Relaxed structures from a DFT study of an adlayer of TiCp on Si-terminated C54-TiSi2(111)

They can include metastable forms and reference structures, such as a clean host or a free molecule. Learned potentials proposed many of the starting structures, and made any amorphous part.

A slab (C20H20Si64Ti36), relaxed in rev-vdW-DF2 with the first 40 atoms held:
140
Lattice="13.9682 0 0 -5.9337 13.0041 0 0 0 25" pbc="T T F"
Si 10.981 0.555 6
Si 1.509 2.181 6
Si 6.006 3.806 6
Si 10.502 5.432 6
Si 1.03 7.057 6
Si 5.526 8.683 6
Si -3.946 10.308 6
Si 0.551 11.934 6
Si 8.08 1.548 6.934
Si -1.392 3.174 6.934
Si 3.104 4.799 6.934
Si 7.601 6.425 6.934
Si -1.871 8.05 6.934
Si 2.625 9.676 6.934
Si 7.122 11.301 6.934
Si -2.35 12.927 6.934
Ti 13.449 0.798 7.256
Ti 3.977 2.423 7.256
Ti 8.473 4.049 7.256
Ti -0.999 5.674 7.256
Ti 3.498 7.3 7.256
Ti 7.994 8.925 7.256
Ti -1.478 10.551 7.256
Ti 3.019 12.176 7.256
Ti 6.051 0.165 8.19
Ti 10.548 1.791 8.19
Ti 1.076 3.416 8.19
Ti 5.572 5.042 8.19
Ti 10.068 6.667 8.19
Ti 0.597 8.293 8.19
Ti 5.093 9.918 8.19
Ti -4.379 11.544 8.19
Si 1.948 1.04 8.512
Si 6.445 2.666 8.512
Si 10.941 4.291 8.512
Si 1.469 5.917 8.512
Si 5.965 7.542 8.512
Si -3.506 9.168 8.512
Si 0.99 10.793 8.512
Si 5.486 12.419 8.512
Si 13.019 2.062 9.443
Si 8.044 5.313 9.443
Si 3.068 8.564 9.443
Si -1.907 11.815 9.443
Si 8.487 0.456 9.467
Si 3.513 3.707 9.469
Si -1.464 6.958 9.467
Si 7.531 10.209 9.469
Si 4.317 1.283 9.741
Si -0.658 4.534 9.741
Si 8.334 7.785 9.741
Si 3.359 11.036 9.741
Si 8.823 2.907 9.752
Si 3.846 6.157 9.755
Si -1.128 9.409 9.752
Si 7.864 12.659 9.755
Si 10.884 0.63 10.529
Si 1.404 2.288 10.515
Si 5.911 3.879 10.534
Si 10.397 5.541 10.523
Si 0.933 7.132 10.529
Si 5.421 8.79 10.516
Si -4.04 10.381 10.534
Si 0.447 12.043 10.523
Ti 11.283 3.133 10.957
Ti 6.307 6.382 10.957
Ti 1.332 9.635 10.957
Ti -3.644 12.884 10.957
Ti 6.829 1.531 11.242
Ti 1.852 4.781 11.243
Ti -3.122 8.033 11.242
Ti 5.869 11.283 11.243
Ti 13.398 0.959 11.902
Ti 3.896 2.581 11.904
Ti 8.427 4.206 11.901
Ti -1.084 5.83 11.9
Ti 3.448 7.461 11.902
Ti 7.913 9.083 11.904
Ti -1.524 10.709 11.901
Ti 2.934 12.332 11.9
Si 4.579 0.242 12.42
Si 9.216 1.896 12.419
Si -0.416 3.495 12.445
Si 4.238 5.156 12.433
Si 8.596 6.744 12.42
Si -0.735 8.398 12.419
Si 3.601 9.997 12.445
Si 8.255 11.658 12.433
Si 11.096 0.523 12.907
Si 1.58 2.175 12.878
Si 6.124 3.801 12.919
Si 10.579 5.401 12.888
Si 1.145 7.025 12.907
Si 5.597 8.677 12.878
Si -3.827 10.303 12.919
Si 0.628 11.904 12.888
Ti 11.308 3.082 13.763
Ti 6.362 6.377 13.755
Ti 1.357 9.584 13.763
Ti -3.589 12.879 13.755
H 3.904 1.705 15.648
H 8.653 5.618 15.623
H 7.921 8.208 15.648
H -1.298 12.12 15.623
C 3.235 0.853 15.723
H 12.974 1.363 15.656
C 12.228 2.148 15.734
H -0.515 4.025 15.721
C 7.636 5.99 15.708
C 7.251 7.355 15.723
H 3.023 7.865 15.656
C 2.278 8.651 15.734
H 3.503 10.528 15.72
C -2.315 12.492 15.708
C 1.818 0.911 15.821
H 10.307 0.993 15.814
C 10.821 1.951 15.798
C -1.49 3.545 15.758
C 11.224 4.213 15.836
C 6.458 5.199 15.807
C 5.835 7.413 15.821
H 0.357 7.495 15.814
C 0.87 8.454 15.798
C 2.528 10.048 15.758
C 1.273 10.716 15.836
C -3.493 11.701 15.807
H 1.224 1.818 15.885
C 10.201 3.225 15.856
H 9.13 3.404 15.902
H 6.417 4.114 15.864
H 11.083 5.289 15.906
H 4.3 5.779 15.941
C 5.342 6.079 15.866
H 5.241 8.32 15.885
C 0.25 9.727 15.856
H -0.821 9.907 15.902
H -3.534 10.616 15.864
H 1.132 11.791 15.906
H 8.317 12.281 15.942
C -4.609 12.582 15.866

A slab (C25H25Si64Ti37), relaxed in rev-vdW-DF2 with the first 40 atoms held:
151
Lattice="13.9682 0 0 -5.9337 13.0041 0 0 0 25" pbc="T T F"
Si 10.981 0.555 6
Si 1.509 2.181 6
Si 6.006 3.806 6
Si 10.502 5.432 6
Si 1.03 7.057 6
Si 5.526 8.683 6
Si -3.946 10.308 6
Si 0.551 11.934 6
Si 8.08 1.548 6.934
Si -1.392 3.174 6.934
Si 3.104 4.799 6.934
Si 7.601 6.425 6.934
Si -1.871 8.05 6.934
Si 2.625 9.676 6.934
Si 7.122 11.301 6.934
Si -2.35 12.927 6.934
Ti 13.449 0.798 7.256
Ti 3.977 2.423 7.256
Ti 8.473 4.049 7.256
Ti -0.999 5.674 7.256
Ti 3.498 7.3 7.256
Ti 7.994 8.925 7.256
Ti -1.478 10.551 7.256
Ti 3.019 12.176 7.256
Ti 6.051 0.165 8.19
Ti 10.548 1.791 8.19
Ti 1.076 3.416 8.19
Ti 5.572 5.042 8.19
Ti 10.068 6.667 8.19
Ti 0.597 8.293 8.19
Ti 5.093 9.918 8.19
Ti -4.379 11.544 8.19
Si 1.948 1.04 8.512
Si 6.445 2.666 8.512
Si 10.941 4.291 8.512
Si 1.469 5.917 8.512
Si 5.965 7.542 8.512
Si -3.506 9.168 8.512
Si 0.99 10.793 8.512
Si 5.486 12.419 8.512
Si 8.522 0.437 9.437
Si 3.533 3.694 9.443
Si -1.435 6.933 9.446
Si 12.98 2.076 9.46
Si 8.006 5.335 9.461
Si 3.065 8.569 9.452
Si 7.556 10.183 9.455
Si -1.936 11.822 9.471
Si 4.323 1.277 9.74
Si 8.82 2.909 9.733
Si -0.647 4.528 9.748
Si -1.145 9.412 9.741
Si 3.353 11.037 9.74
Si 7.853 12.654 9.717
Si 3.85 6.158 9.771
Si 8.358 7.782 9.764
Si 10.868 0.662 10.497
Si 1.398 2.267 10.508
Si 5.888 3.908 10.488
Si 10.397 5.526 10.523
Si -4.033 10.421 10.541
Si 0.917 7.139 10.573
Si 5.428 8.743 10.563
Si 0.458 12.027 10.583
Ti 6.791 1.517 10.948
Ti 1.816 4.764 10.99
Ti -3.114 8.03 11.008
Ti 1.33 9.65 11.011
Ti 5.792 11.257 10.987
Ti 11.316 3.156 11.232
Ti -3.596 12.923 11.219
Ti 6.343 6.391 11.255
Ti 13.364 0.909 11.877
Ti 3.939 2.575 11.893
Ti 8.385 4.194 11.876
Ti -1.056 5.794 11.904
Ti 3.402 7.468 11.923
Ti 7.962 9.058 11.907
Ti -1.499 10.666 11.942
Ti 2.935 12.334 11.916
Si 8.197 11.583 12.29
Si 4.723 0.266 12.446
Si 9.046 1.87 12.432
Si -0.248 3.463 12.373
Si 8.744 6.736 12.38
Si 3.695 10.025 12.462
Si 4.024 5.119 12.562
Si -0.81 8.322 12.605
Si 11.031 0.567 12.841
Si 6.054 3.864 12.832
Si 1.635 2.043 12.862
Si 10.618 5.332 12.891
Si -3.811 10.184 12.91
Si 1.119 6.913 13.001
Si 5.667 8.783 12.96
Si 0.646 11.919 13.059
Ti 6.8 1.613 13.748
Ti 1.78 4.481 13.817
Ti -3.257 7.819 13.821
Ti 1.418 9.537 13.771
Ti 6.134 11.448 13.794
H 13.57 0.789 15.074
H -5.129 11.405 15.212
H 4.008 9.433 15.366
C 7.172 12.866 15.399
H 8.47 3.523 15.478
C 7.798 11.595 15.462
H 1.299 1.931 15.612
C 7.737 2.734 15.627
H 8.256 7.195 15.591
H 2.436 7.326 15.604
C 2.944 9.473 15.569
H 8.999 0.892 15.738
C 6.327 2.911 15.693
C 1.479 3.001 15.684
H -0.586 3.875 15.698
H 5.808 3.867 15.669
H 10.226 5.351 15.686
C 10.356 6.429 15.732
C 9.318 7.398 15.708
C 2.105 8.348 15.689
C 2.151 10.639 15.726
H 2.518 11.657 15.666
C 8.015 1.35 15.76
H 3.707 3.108 15.758
C 2.752 3.613 15.812
C 0.491 4.018 15.76
C 5.825 12.716 15.818
H 11.035 0.516 15.921
C 6.776 0.672 15.915
C 5.734 1.629 15.863
H -1.405 6.622 15.924
C -2.375 7.108 15.896
C 9.916 8.675 15.877
C 0.78 8.804 15.915
C 0.805 10.221 15.941
C 6.835 10.651 15.914
H 4.677 1.397 15.952
C 2.561 5 15.993
C 1.16 5.256 15.959
C -2.648 8.498 15.991
H 9.391 9.619 15.952
H 3.36 5.721 16.143
H 0.679 6.212 16.123
H -0.097 8.188 16.057
H -1.926 9.3 16.112
H 7 9.59 16.083
H -0.064 10.855 16.099
C 5.616 11.351 16.136
H 0.704 12.622 16.1
H 4.702 10.932 16.54

A slab (C25H25Si64Ti37), relaxed in rev-vdW-DF2 with the first 40 atoms held:
151
Lattice="13.9682 0 0 -5.9337 13.0041 0 0 0 25" pbc="T T F"
Si 10.981 0.555 6
Si 1.509 2.181 6
Si 6.006 3.806 6
Si 10.502 5.432 6
Si 1.03 7.057 6
Si 5.526 8.683 6
Si -3.946 10.308 6
Si 0.551 11.934 6
Si 8.08 1.548 6.934
Si -1.392 3.174 6.934
Si 3.104 4.799 6.934
Si 7.601 6.425 6.934
Si -1.871 8.05 6.934
Si 2.625 9.676 6.934
Si 7.122 11.301 6.934
Si -2.35 12.927 6.934
Ti 13.449 0.798 7.256
Ti 3.977 2.423 7.256
Ti 8.473 4.049 7.256
Ti -0.999 5.674 7.256
Ti 3.498 7.3 7.256
Ti 7.994 8.925 7.256
Ti -1.478 10.551 7.256
Ti 3.019 12.176 7.256
Ti 6.051 0.165 8.19
Ti 10.548 1.791 8.19
Ti 1.076 3.416 8.19
Ti 5.572 5.042 8.19
Ti 10.068 6.667 8.19
Ti 0.597 8.293 8.19
Ti 5.093 9.918 8.19
Ti -4.379 11.544 8.19
Si 1.948 1.04 8.512
Si 6.445 2.666 8.512
Si 10.941 4.291 8.512
Si 1.469 5.917 8.512
Si 5.965 7.542 8.512
Si -3.506 9.168 8.512
Si 0.99 10.793 8.512
Si 5.486 12.419 8.512
Si 8.525 0.437 9.44
Si 3.533 3.692 9.444
Si -1.433 6.932 9.446
Si 3.06 8.567 9.45
Si 12.978 2.076 9.459
Si 8.007 5.334 9.466
Si 7.558 10.183 9.452
Si -1.935 11.821 9.47
Si 4.323 1.276 9.74
Si 8.822 2.909 9.736
Si -0.646 4.528 9.744
Si -1.144 9.411 9.739
Si 3.352 11.037 9.737
Si 7.852 12.656 9.713
Si 3.852 6.157 9.771
Si 8.359 7.78 9.769
Si 10.868 0.662 10.512
Si 1.399 2.266 10.511
Si 5.889 3.911 10.488
Si 10.399 5.522 10.525
Si -4.037 10.418 10.537
Si 0.92 7.143 10.583
Si 5.422 8.744 10.55
Si 0.461 12.032 10.585
Ti 6.792 1.522 10.946
Ti 1.817 4.765 10.99
Ti -3.115 8.027 11.008
Ti 1.33 9.655 11.01
Ti 5.791 11.257 10.978
Ti 11.318 3.156 11.232
Ti -3.595 12.918 11.219
Ti 6.346 6.395 11.259
Ti 13.36 0.91 11.874
Ti 3.937 2.569 11.894
Ti 8.392 4.195 11.884
Ti -1.05 5.791 11.9
Ti 3.401 7.458 11.922
Ti 7.963 9.063 11.906
Ti -1.497 10.661 11.938
Ti 2.938 12.327 11.919
Si 8.191 11.587 12.283
Si 4.734 0.257 12.434
Si 9.056 1.863 12.438
Si -0.243 3.457 12.361
Si 8.74 6.748 12.416
Si 3.705 10.013 12.437
Si 4.019 5.108 12.572
Si -0.784 8.322 12.578
Si 6.056 3.856 12.83
Si 11.041 0.54 12.866
Si 1.634 2.029 12.866
Si 10.622 5.361 12.894
Si 5.663 8.739 12.938
Si -3.814 10.22 12.909
Si 1.123 6.897 13.02
Si 0.651 11.897 13.062
Ti 6.797 1.597 13.743
Ti 1.768 4.468 13.821
Ti -3.214 7.874 13.811
Ti 1.445 9.518 13.774
Ti 6.121 11.369 13.772
H -5.376 12.626 15.09
H 4.074 9.643 15.27
H 8.231 9.962 15.32
C 7.675 12.127 15.396
H 8.406 3.52 15.515
C 3.027 9.576 15.521
C 7.501 10.726 15.547
H 1.019 1.967 15.587
C 7.681 2.72 15.646
H 2.706 7.383 15.572
H 2.426 11.71 15.626
H 12.178 0.817 15.704
C 6.268 2.876 15.685
C 1.31 3.011 15.68
H 5.731 3.821 15.655
H -0.661 4.069 15.672
C 0.423 4.115 15.749
H 10.038 5.524 15.725
H -1.387 6.402 15.735
C 2.297 8.38 15.67
C 2.146 10.668 15.707
C 6.439 12.752 15.708
H 8.977 0.905 15.775
C 7.98 1.34 15.777
C 5.693 1.585 15.836
H 3.539 2.909 15.777
C 2.635 3.502 15.821
C 10.353 6.564 15.764
C -2.271 7.03 15.803
H 8.402 7.657 15.811
C 9.49 7.689 15.826
C 6.747 0.643 15.905
H 4.639 1.333 15.902
C -2.311 8.444 15.903
C 0.949 8.728 15.95
C -3.665 8.852 15.924
H -1.474 9.128 15.93
C 2.572 4.902 16
C 1.203 5.286 15.955
C 0.852 10.143 15.975
C 6.173 10.485 15.974
H 0.813 6.278 16.126
H 0.137 8.04 16.143
H -3.991 9.877 16.052
C 5.508 11.737 16.06
H 0.676 12.59 16.08
H 3.427 5.555 16.158
H 5.768 9.512 16.234
H -0.054 10.712 16.172
H 4.483 11.898 16.38

A slab (C25H25Si64Ti37), relaxed in rev-vdW-DF2 with the first 40 atoms held:
151
Lattice="13.9682 0 0 -5.9337 13.0041 0 0 0 25" pbc="T T F"
Si 10.981 0.555 6
Si 1.509 2.181 6
Si 6.006 3.806 6
Si 10.502 5.432 6
Si 1.03 7.057 6
Si 5.526 8.683 6
Si -3.946 10.308 6
Si 0.551 11.934 6
Si 8.08 1.548 6.934
Si -1.392 3.174 6.934
Si 3.104 4.799 6.934
Si 7.601 6.425 6.934
Si -1.871 8.05 6.934
Si 2.625 9.676 6.934
Si 7.122 11.301 6.934
Si -2.35 12.927 6.934
Ti 13.449 0.798 7.256
Ti 3.977 2.423 7.256
Ti 8.473 4.049 7.256
Ti -0.999 5.674 7.256
Ti 3.498 7.3 7.256
Ti 7.994 8.925 7.256
Ti -1.478 10.551 7.256
Ti 3.019 12.176 7.256
Ti 6.051 0.165 8.19
Ti 10.548 1.791 8.19
Ti 1.076 3.416 8.19
Ti 5.572 5.042 8.19
Ti 10.068 6.667 8.19
Ti 0.597 8.293 8.19
Ti 5.093 9.918 8.19
Ti -4.379 11.544 8.19
Si 1.948 1.04 8.512
Si 6.445 2.666 8.512
Si 10.941 4.291 8.512
Si 1.469 5.917 8.512
Si 5.965 7.542 8.512
Si -3.506 9.168 8.512
Si 0.99 10.793 8.512
Si 5.486 12.419 8.512
Si 8.521 0.437 9.437
Si 3.532 3.694 9.444
Si -1.437 6.932 9.446
Si 12.977 2.076 9.458
Si 8.003 5.335 9.461
Si 3.063 8.568 9.453
Si 7.554 10.182 9.455
Si -1.936 11.82 9.469
Si 4.321 1.276 9.736
Si 8.822 2.91 9.735
Si -0.646 4.528 9.745
Si -1.145 9.411 9.74
Si 3.352 11.037 9.742
Si 7.853 12.654 9.715
Si 3.85 6.158 9.776
Si 8.359 7.783 9.765
Si 10.865 0.658 10.492
Si 1.396 2.269 10.504
Si 5.887 3.907 10.486
Si 10.397 5.525 10.528
Si -4.035 10.419 10.543
Si 0.917 7.136 10.568
Si 5.426 8.743 10.568
Si 0.458 12.03 10.589
Ti 6.792 1.52 10.942
Ti 1.82 4.762 10.997
Ti -3.113 8.029 11.012
Ti 1.326 9.65 11.008
Ti 5.793 11.257 10.989
Ti 11.312 3.153 11.229
Ti -3.598 12.922 11.211
Ti 6.34 6.39 11.258
Ti 13.365 0.908 11.874
Ti 3.94 2.575 11.891
Ti 8.383 4.195 11.877
Ti -1.064 5.791 11.902
Ti 3.397 7.466 11.928
Ti 7.957 9.062 11.909
Ti -1.499 10.657 11.942
Ti 2.93 12.339 11.921
Si 8.197 11.587 12.3
Si 4.734 0.255 12.415
Si -0.247 3.458 12.35
Si 8.751 6.736 12.355
Si 9.032 1.876 12.457
Si 3.687 10.028 12.452
Si 4.001 5.114 12.611
Si -0.817 8.313 12.616
Si 11.027 0.589 12.834
Si 6.047 3.873 12.83
Si 1.64 2.039 12.852
Si 10.618 5.328 12.901
Si -3.815 10.196 12.913
Si 1.109 6.886 12.986
Si 5.661 8.801 12.968
Si 0.647 11.895 13.072
Ti 6.761 1.602 13.734
Ti -3.283 7.826 13.833
Ti 1.42 9.512 13.769
Ti 6.128 11.481 13.795
Ti 1.733 4.456 13.851
H 0.247 0.259 15.099
H 3.088 7.519 15.297
H -0.449 2.917 15.412
H 3.954 10.014 15.386
C 7.479 12.602 15.415
H 8.854 5.933 15.483
C 2.472 8.38 15.535
H 8.498 10.624 15.479
H 2.043 1.882 15.621
H 8.62 3.133 15.637
C 0.461 3.474 15.62
H 6.056 3.97 15.649
H 8.25 8.531 15.552
C 2.934 9.71 15.573
C 7.591 11.201 15.615
H 11.673 0.985 15.666
C 7.74 2.497 15.702
C 1.778 2.935 15.696
C 6.388 2.934 15.676
C 9.563 6.741 15.653
C 9.243 8.119 15.704
C 6.141 12.979 15.693
H 8.637 0.465 15.828
C 7.743 1.084 15.808
H 4.468 1.774 15.752
C 5.554 1.786 15.763
H 0.429 7.524 15.847
C 1.073 8.394 15.804
C 6.388 0.643 15.854
C 0.545 4.864 15.882
H -0.294 5.553 15.897
H -2.462 5.663 15.904
C -3.006 6.603 15.863
C -3.525 8.842 15.949
C 1.835 10.557 15.857
C 2.671 3.999 15.992
C -2.463 7.902 16.042
C 0.679 9.744 16
C 6.321 10.708 16.02
H 1.884 11.629 15.977
H 0.095 12.628 15.959
H 3.744 3.92 16.135
C 1.907 5.184 16.121
H -3.428 9.917 16.075
C 5.425 11.813 16.062
H -0.329 10.098 16.207
H -1.428 8.139 16.254
H 6.086 9.68 16.287
H 2.295 6.15 16.415
H 4.384 11.788 16.368

A slab (C25H25Si64Ti37), relaxed in rev-vdW-DF2 with the first 40 atoms held:
151
Lattice="13.9682 0 0 -5.9337 13.0041 0 0 0 25" pbc="T T F"
Si 10.981 0.555 6
Si 1.509 2.181 6
Si 6.006 3.806 6
Si 10.502 5.432 6
Si 1.03 7.057 6
Si 5.526 8.683 6
Si -3.946 10.308 6
Si 0.551 11.934 6
Si 8.08 1.548 6.934
Si -1.392 3.174 6.934
Si 3.104 4.799 6.934
Si 7.601 6.425 6.934
Si -1.871 8.05 6.934
Si 2.625 9.676 6.934
Si 7.122 11.301 6.934
Si -2.35 12.927 6.934
Ti 13.449 0.798 7.256
Ti 3.977 2.423 7.256
Ti 8.473 4.049 7.256
Ti -0.999 5.674 7.256
Ti 3.498 7.3 7.256
Ti 7.994 8.925 7.256
Ti -1.478 10.551 7.256
Ti 3.019 12.176 7.256
Ti 6.051 0.165 8.19
Ti 10.548 1.791 8.19
Ti 1.076 3.416 8.19
Ti 5.572 5.042 8.19
Ti 10.068 6.667 8.19
Ti 0.597 8.293 8.19
Ti 5.093 9.918 8.19
Ti -4.379 11.544 8.19
Si 1.948 1.04 8.512
Si 6.445 2.666 8.512
Si 10.941 4.291 8.512
Si 1.469 5.917 8.512
Si 5.965 7.542 8.512
Si -3.506 9.168 8.512
Si 0.99 10.793 8.512
Si 5.486 12.419 8.512
Si 13.012 2.056 9.445
Si 3.068 8.565 9.438
Si -1.922 11.821 9.443
Si 8.485 0.458 9.462
Si 3.543 3.692 9.451
Si 8.034 5.308 9.454
Si -1.456 6.946 9.472
Si 7.524 10.204 9.46
Si -0.666 4.535 9.74
Si 3.833 6.161 9.739
Si 8.332 7.779 9.716
Si -1.132 9.404 9.741
Si 3.365 11.037 9.734
Si 7.867 12.656 9.746
Si 4.33 1.282 9.771
Si 8.837 2.905 9.765
Si 10.877 0.649 10.524
Si 10.413 5.544 10.537
Si 5.414 8.79 10.499
Si -4.056 10.395 10.51
Si 0.433 12.036 10.487
Si 1.396 2.264 10.573
Si 5.905 3.868 10.562
Si 0.937 7.151 10.584
Ti 1.335 9.645 10.947
Ti 11.332 3.153 11.006
Ti 1.809 4.774 11.01
Ti 6.27 6.381 10.989
Ti -3.639 12.892 10.991
Ti -3.118 8.045 11.22
Ti 5.86 11.284 11.232
Ti 6.822 1.516 11.255
Ti 13.391 0.918 11.903
Ti 3.881 2.592 11.922
Ti 8.441 4.185 11.907
Ti -1.019 5.789 11.941
Ti 3.413 7.456 11.917
Ti 7.908 9.037 11.877
Ti -1.517 10.703 11.893
Ti 2.932 12.323 11.878
Si 8.672 6.708 12.291
Si 9.222 1.862 12.382
Si -0.732 8.393 12.446
Si 3.59 9.997 12.431
Si 8.267 11.589 12.368
Si 4.173 5.147 12.455
Si 4.497 0.243 12.568
Si -0.327 3.446 12.602
Si 5.575 8.69 12.844
Si 0.597 11.996 12.83
Si 11.098 0.462 12.894
Si 10.634 5.319 12.904
Si -3.819 10.166 12.864
Si 1.599 2.033 13.001
Si 6.146 3.906 12.959
Si 1.124 7.041 13.062
Ti 1.339 9.745 13.745
Ti 11.193 2.958 13.814
Ti 1.899 4.658 13.77
Ti 6.617 6.568 13.8
Ti -3.681 12.603 13.82
H 8.002 8.973 15.101
H 9.345 6.65 15.186
H 4.499 4.538 15.337
C 8.298 6.78 15.45
C 7.598 8.014 15.415
H 2.973 11.685 15.476
H 2.924 2.438 15.592
H 8.734 2.415 15.599
C 3.439 4.583 15.554
H -4.209 10.058 15.608
C 2.254 10.883 15.624
H 10.653 0.521 15.699
C 10.813 1.596 15.739
C 9.801 2.592 15.711
C 2.597 3.461 15.681
C 2.654 5.753 15.72
H 3.027 6.77 15.661
H 3.548 9.065 15.731
C 0.841 11.034 15.69
C -4.015 11.124 15.684
H 0.305 11.98 15.666
H 7.9 12.025 15.681
C 6.268 7.78 15.848
C 2.556 9.505 15.755
H -1.787 11.201 15.776
C -2.735 11.72 15.82
C -4.99 12.154 15.753
H 13.027 1.732 15.915
C 12.069 2.243 15.889
C 1.277 3.924 15.921
C 10.434 3.855 15.865
H 9.938 4.815 15.933
C 1.308 5.341 15.948
C 7.395 5.777 15.898
C 1.33 8.804 15.91
H -0.782 9.493 15.946
C 0.272 9.743 15.859
C 3.024 0.105 16.001
C 1.627 0.379 15.957
C 11.833 3.64 15.973
H 7.619 4.724 16.047
H 5.502 8.539 15.975
H 1.157 1.341 16.119
H 0.399 3.31 16.073
H -1.393 4.425 16.081
H 0.444 5.978 16.117
C 6.143 6.402 16.148
H 1.213 7.747 16.093
H 3.83 0.818 16.16
H 5.261 5.926 16.561

A slab (C30H30Si64Ti38), relaxed in rev-vdW-DF2 with the first 40 atoms held:
162
Lattice="13.9682 0 0 -5.9337 13.0041 0 0 0 25" pbc="T T F"
Si 10.981 0.555 6
Si 1.509 2.181 6
Si 6.006 3.806 6
Si 10.502 5.432 6
Si 1.03 7.057 6
Si 5.526 8.683 6
Si -3.946 10.308 6
Si 0.551 11.934 6
Si 8.08 1.548 6.934
Si -1.392 3.174 6.934
Si 3.104 4.799 6.934
Si 7.601 6.425 6.934
Si -1.871 8.05 6.934
Si 2.625 9.676 6.934
Si 7.122 11.301 6.934
Si -2.35 12.927 6.934
Ti 13.449 0.798 7.256
Ti 3.977 2.423 7.256
Ti 8.473 4.049 7.256
Ti -0.999 5.674 7.256
Ti 3.498 7.3 7.256
Ti 7.994 8.925 7.256
Ti -1.478 10.551 7.256
Ti 3.019 12.176 7.256
Ti 6.051 0.165 8.19
Ti 10.548 1.791 8.19
Ti 1.076 3.416 8.19
Ti 5.572 5.042 8.19
Ti 10.068 6.667 8.19
Ti 0.597 8.293 8.19
Ti 5.093 9.918 8.19
Ti -4.379 11.544 8.19
Si 1.948 1.04 8.512
Si 6.445 2.666 8.512
Si 10.941 4.291 8.512
Si 1.469 5.917 8.512
Si 5.965 7.542 8.512
Si -3.506 9.168 8.512
Si 0.99 10.793 8.512
Si 5.486 12.419 8.512
Si -1.921 11.821 9.438
Si 8.479 0.452 9.457
Si 13 2.063 9.452
Si 3.541 3.692 9.45
Si 8.039 5.293 9.451
Si -1.452 6.934 9.459
Si 3.062 8.559 9.451
Si 7.538 10.183 9.457
Si 8.334 7.776 9.716
Si -1.152 9.409 9.729
Si 3.36 11.028 9.71
Si 7.858 12.646 9.72
Si 4.34 1.288 9.757
Si 8.849 2.901 9.76
Si -0.651 4.53 9.774
Si 3.854 6.156 9.762
Si 10.868 0.651 10.51
Si 1.384 2.283 10.535
Si 5.907 3.872 10.537
Si 5.431 8.783 10.517
Si 0.419 12.03 10.489
Si 10.411 5.525 10.635
Si 0.909 7.135 10.558
Si -4.024 10.434 10.612
Ti -3.646 12.932 10.94
Ti 6.332 6.387 11.018
Ti -3.193 8.055 10.985
Ti 1.296 9.634 10.984
Ti 11.343 3.153 11.072
Ti 1.85 4.779 11.06
Ti 6.821 1.508 11.245
Ti 5.875 11.28 11.206
Ti 13.416 0.893 11.883
Ti 3.875 2.58 11.909
Ti 8.415 4.127 11.911
Ti 3.453 7.431 11.919
Ti 7.967 8.97 11.907
Ti -1.571 10.688 11.925
Ti 2.924 12.278 11.862
Ti -1.047 5.779 11.969
Si 3.678 9.964 12.282
Si 8.332 11.533 12.306
Si 9.236 1.797 12.361
Si 8.799 6.637 12.41
Si -0.813 8.349 12.395
Si 4.51 0.23 12.528
Si 4.157 5.123 12.554
Si -0.428 3.422 12.722
Si 0.588 11.955 12.826
Si 11.126 0.351 12.852
Si 1.577 2.124 12.946
Si 6.1 3.796 12.922
Si 5.633 8.646 12.883
Si 1.15 7.083 12.984
Si 10.629 5.125 13.084
Si -3.826 10.055 13.073
Ti -3.706 12.673 13.708
Ti 1.731 4.692 13.84
Ti 6.336 6.369 13.785
Ti -2.937 7.742 13.807
Ti 1.645 9.872 13.79
Ti 11.131 2.702 13.944
H 3.881 11.593 15.002
H 8.686 5.345 15.108
H 8.37 8.029 15.107
H -0.264 8.161 15.099
H -1.329 5.686 15.295
H 8.932 1.07 15.402
H 3.161 6.802 15.375
C -1.263 7.913 15.432
C 3.056 10.982 15.355
H 7.767 12.14 15.423
H 0.769 1.6 15.508
C 7.818 5.886 15.463
C -1.822 6.619 15.545
C 7.652 7.298 15.452
H 3.978 8.948 15.498
C 1.337 0.685 15.607
H 4.191 4.289 15.557
C 2.622 5.896 15.627
C 3.108 9.586 15.619
C 1.737 11.428 15.628
C -5.151 12.387 15.561
H 1.375 12.451 15.56
H 11.447 0.082 15.653
C 11.149 1.123 15.744
C 9.825 1.636 15.652
C 3.158 4.583 15.704
C -4.095 11.46 15.726
C 2.747 0.56 15.797
H 3.486 1.354 15.835
C -2.244 8.856 15.807
H -2.108 9.926 15.812
H -4.221 10.387 15.767
C 6.602 5.305 15.909
C 1.229 5.81 15.868
H 0.538 6.632 15.932
C 6.338 7.588 15.883
C -2.88 12.188 15.867
C 9.869 3.015 15.962
C 2.094 3.705 16.003
H 9.007 3.671 16.008
C 10.814 6.767 16.013
H 5.925 8.584 16.022
H -1.876 11.794 15.988
C 12.007 2.197 16.099
H 6.418 4.244 16.06
C 0.897 4.454 16.084
C 1.825 9.177 16.065
C 0.974 10.311 16.055
H 2.2 2.663 16.235
C 11.217 3.365 16.239
C 5.695 6.362 16.175
C -3.409 8.146 16.182
H -0.9 2.112 16.299
H -0.089 4.069 16.319
H 10.129 5.969 16.266
H 1.566 8.191 16.428
H -0.065 10.328 16.369
H 11.571 4.338 16.561
H 4.706 6.255 16.596
H 9.649 8.57 16.594
